Relaxed structures from a DFT study of one impact of a neutral 25 eV Ar atom on bare Ge(100), with buckled dimers (p(2×2)); incident along the normal, on a line that passes 0.78 Å from Ge 3.0 Å below the top and 1.28 Å from Ge 4.4 Å below the top

They can include metastable forms, forms that only their symmetry keeps from distorting, and reference structures, such as a clean host or a free molecule. Many lattices were held, and may come from another functional. Learned potentials proposed many of the starting structures, and made any amorphous part.

A slab (112 Ge and 32 H atoms), relaxed in r2SCAN with the first 64 atoms held:
144
Lattice="11.3135 11.3135 0 -11.3135 11.3135 0 0 0 23.7" pbc="T T F"
H -0.855 1.992 2
H 0.855 3.665 2
H -3.683 4.815 2.007
H 1.992 4.802 2
H -1.974 6.498 2.007
H 3.665 6.511 2
H -6.511 7.648 2
H -0.842 7.63 2.007
H 4.802 7.649 2
H -4.802 9.322 2
H 0.842 9.34 2.007
H 6.511 9.322 2
H -9.34 10.472 2.007
H -3.665 10.459 2
H 1.974 10.472 2.007
H 7.648 10.459 2
H -7.63 12.155 2.007
H -1.992 12.168 2
H 3.683 12.155 2.007
H 9.322 12.168 2
H -6.499 13.287 2.007
H -0.855 13.305 2
H 4.815 13.287 2.007
H -4.815 14.997 2.007
H 0.855 14.978 2
H 6.499 14.997 2.007
H -3.683 16.128 2.007
H 1.992 16.115 2
H -1.974 17.812 2.007
H 3.665 17.825 2
H -0.842 18.944 2.007
H 0.842 20.653 2.007
Ge 0 2.828 2.938
Ge -2.828 5.657 2.938
Ge 2.828 5.657 2.938
Ge -5.657 8.485 2.938
Ge 0 8.485 2.938
Ge 5.657 8.485 2.938
Ge -8.485 11.313 2.938
Ge -2.828 11.313 2.938
Ge 2.828 11.313 2.938
Ge 8.485 11.313 2.938
Ge -5.657 14.142 2.938
Ge 0 14.142 2.938
Ge 5.657 14.142 2.938
Ge -2.828 16.97 2.938
Ge 2.828 16.97 2.938
Ge 0 19.799 2.938
Ge 1.414 1.414 4.353
Ge -1.414 4.243 4.353
Ge 4.243 4.243 4.353
Ge -4.243 7.071 4.353
Ge 1.414 7.071 4.353
Ge 7.071 7.071 4.353
Ge -7.071 9.899 4.353
Ge -1.414 9.899 4.353
Ge 4.243 9.899 4.353
Ge 9.899 9.899 4.353
Ge -4.243 12.728 4.353
Ge 1.414 12.728 4.353
Ge 7.071 12.728 4.353
Ge -1.414 15.556 4.353
Ge 4.243 15.556 4.353
Ge 1.414 18.384 4.353
Ge -0.008 0.007 5.759
Ge -2.784 2.784 5.759
Ge 2.785 2.873 5.759
Ge 0.008 5.649 5.759
Ge -5.665 5.664 5.76
Ge 5.649 5.664 5.76
Ge -8.442 8.441 5.759
Ge 2.872 8.441 5.759
Ge -2.872 8.53 5.758
Ge 8.441 8.53 5.758
Ge -5.65 11.306 5.76
Ge -0.008 11.321 5.759
Ge 5.664 11.306 5.76
Ge -2.784 14.097 5.759
Ge 2.785 14.187 5.759
Ge 0.008 16.963 5.759
Ge -1.44 7.096 7.078
Ge 1.436 9.872 7.08
Ge -7.101 12.749 7.08
Ge 4.213 12.749 7.08
Ge -4.221 15.526 7.081
Ge 7.093 15.526 7.081
Ge -1.441 18.409 7.078
Ge 1.436 21.186 7.08
Ge -1.388 1.389 7.267
Ge 1.39 4.268 7.267
Ge -7.045 7.048 7.267
Ge 4.268 7.048 7.267
Ge -4.267 9.925 7.267
Ge 7.047 9.925 7.267
Ge -1.388 12.703 7.267
Ge 1.39 15.581 7.267
Ge -2.831 5.656 8.461
Ge -0.004 8.485 8.466
Ge -8.491 11.311 8.464
Ge 2.822 11.311 8.464
Ge -5.662 14.134 8.467
Ge 5.652 14.134 8.467
Ge -2.831 16.969 8.461
Ge -0.005 19.798 8.466
Ge 0.003 2.828 8.724
Ge 2.829 5.659 8.725
Ge -5.657 8.489 8.725
Ge 5.656 8.489 8.725
Ge -2.826 11.313 8.726
Ge 8.488 11.313 8.726
Ge 0.003 14.141 8.724
Ge 2.829 16.972 8.725
Ge -1.559 4.224 10.056
Ge -4.091 7.099 10.061
Ge 1.45 7.232 10.065
Ge -1.442 9.747 10.067
Ge -7.219 9.883 10.06
Ge 4.095 9.883 10.059
Ge -9.747 12.755 10.065
Ge 1.566 12.755 10.064
Ge -4.205 12.883 10.068
Ge 7.109 12.883 10.068
Ge -7.101 15.403 10.063
Ge 4.213 15.402 10.063
Ge -1.559 15.537 10.056
Ge -4.091 18.413 10.06
Ge 1.45 18.545 10.065
Ge -1.442 21.061 10.067
Ge -4.962 4.961 10.837
Ge -0.684 6.361 10.841
Ge -10.618 10.62 10.847
Ge 0.696 10.619 10.847
Ge -6.34 12.017 10.847
Ge 4.973 12.017 10.847
Ge -4.962 16.275 10.837
Ge -0.685 17.674 10.841
Ge -3.26 3.278 11.668
Ge -2.388 8.043 11.673
Ge -8.916 8.933 11.674
Ge 2.398 8.933 11.674
Ge -8.045 13.702 11.675
Ge 3.268 13.702 11.675
Ge -3.26 14.592 11.668
Ge -2.388 19.356 11.673

A slab after an impact (112 Ge and 32 H atoms), relaxed in r2SCAN with the first 64 atoms held:
144
Lattice="11.3135 11.3135 0 -11.3135 11.3135 0 0 0 23.7" pbc="T T F"
H -0.855 1.992 2
H 0.855 3.665 2
H -3.683 4.815 2.007
H 1.992 4.802 2
H -1.974 6.498 2.007
H 3.665 6.511 2
H -6.511 7.648 2
H -0.842 7.63 2.007
H 4.802 7.649 2
H -4.802 9.322 2
H 0.842 9.34 2.007
H 6.511 9.322 2
H -9.34 10.472 2.007
H -3.665 10.459 2
H 1.974 10.472 2.007
H 7.648 10.459 2
H -7.63 12.155 2.007
H -1.992 12.168 2
H 3.683 12.155 2.007
H 9.322 12.168 2
H -6.499 13.287 2.007
H -0.855 13.305 2
H 4.815 13.287 2.007
H -4.815 14.997 2.007
H 0.855 14.978 2
H 6.499 14.997 2.007
H -3.683 16.128 2.007
H 1.992 16.115 2
H -1.974 17.812 2.007
H 3.665 17.825 2
H -0.842 18.944 2.007
H 0.842 20.653 2.007
Ge 0 2.828 2.938
Ge -2.828 5.657 2.938
Ge 2.828 5.657 2.938
Ge -5.657 8.485 2.938
Ge 0 8.485 2.938
Ge 5.657 8.485 2.938
Ge -8.485 11.313 2.938
Ge -2.828 11.313 2.938
Ge 2.828 11.313 2.938
Ge 8.485 11.313 2.938
Ge -5.657 14.142 2.938
Ge 0 14.142 2.938
Ge 5.657 14.142 2.938
Ge -2.828 16.97 2.938
Ge 2.828 16.97 2.938
Ge 0 19.799 2.938
Ge 1.414 1.414 4.353
Ge -1.414 4.243 4.353
Ge 4.243 4.243 4.353
Ge -4.243 7.071 4.353
Ge 1.414 7.071 4.353
Ge 7.071 7.071 4.353
Ge -7.071 9.899 4.353
Ge -1.414 9.899 4.353
Ge 4.243 9.899 4.353
Ge 9.899 9.899 4.353
Ge -4.243 12.728 4.353
Ge 1.414 12.728 4.353
Ge 7.071 12.728 4.353
Ge -1.414 15.556 4.353
Ge 4.243 15.556 4.353
Ge 1.414 18.384 4.353
Ge 5.655 11.294 5.748
Ge 0.005 0.014 5.766
Ge 2.779 2.873 5.76
Ge -0.002 5.64 5.752
Ge -5.67 5.669 5.75
Ge 5.661 5.671 5.767
Ge -8.438 8.446 5.757
Ge 2.865 8.443 5.752
Ge -2.882 8.519 5.752
Ge 8.438 8.533 5.758
Ge -5.648 11.327 5.765
Ge -0.014 11.325 5.751
Ge -2.781 14.102 5.757
Ge 8.523 14.101 5.752
Ge 2.775 14.176 5.752
Ge 0.008 16.985 5.765
Ge -1.476 7.057 7.064
Ge 1.411 9.859 7.065
Ge -9.772 9.965 7.078
Ge 4.181 12.71 7.06
Ge -7.008 12.865 7.084
Ge 7.07 15.518 7.063
Ge -4.114 15.622 7.08
Ge -1.35 18.523 7.085
Ge -4.288 9.904 7.248
Ge 7.016 9.901 7.249
Ge 1.368 15.56 7.249
Ge 1.36 4.245 7.256
Ge 4.231 7.024 7.251
Ge -1.412 12.686 7.255
Ge 9.889 12.681 7.253
Ge 4.243 18.341 7.254
Ge -0.043 8.462 8.406
Ge 5.614 14.121 8.396
Ge -2.859 5.626 8.482
Ge 2.797 11.281 8.479
Ge -8.367 11.411 8.487
Ge -5.566 14.274 8.5
Ge -2.707 17.068 8.492
Ge 0.094 19.931 8.501
Ge -0.039 2.797 8.706
Ge 2.774 5.642 8.711
Ge 5.616 8.45 8.702
Ge -5.68 8.463 8.707
Ge -2.861 11.296 8.694
Ge 8.434 11.293 8.7
Ge -0.025 14.123 8.714
Ge 2.797 16.95 8.695
Ge 1.313 7.166 10.001
Ge -1.382 9.793 9.984
Ge -9.849 12.634 9.996
Ge -4.33 12.793 10.007
Ge 6.983 12.828 9.979
Ge 4.279 15.445 9.981
Ge -4.194 18.295 9.994
Ge 1.326 18.448 10.006
Ge -1.63 4.123 10.088
Ge -4.065 7.171 10.081
Ge -7.29 9.748 10.09
Ge 4.026 9.773 10.086
Ge 1.597 12.828 10.078
Ge -7.251 15.346 10.104
Ge -1.63 15.409 10.106
Ge -1.593 21.007 10.103
Ge -4.901 5.008 10.782
Ge -0.81 6.292 10.837
Ge 0.752 10.667 10.784
Ge -6.479 11.907 10.762
Ge 4.864 11.941 10.794
Ge -5.087 16.153 10.764
Ge -0.827 17.572 10.767
Ge 0.573 21.805 10.769
Ge 2.28 8.85 11.649
Ge 3.332 13.761 11.646
Ge 7.937 14.505 11.64
Ge -2.352 8.131 11.658
Ge -8.172 13.576 11.651
Ge -3.4 14.477 11.652
Ge -2.521 19.246 11.65
Ge 2.263 20.13 11.651
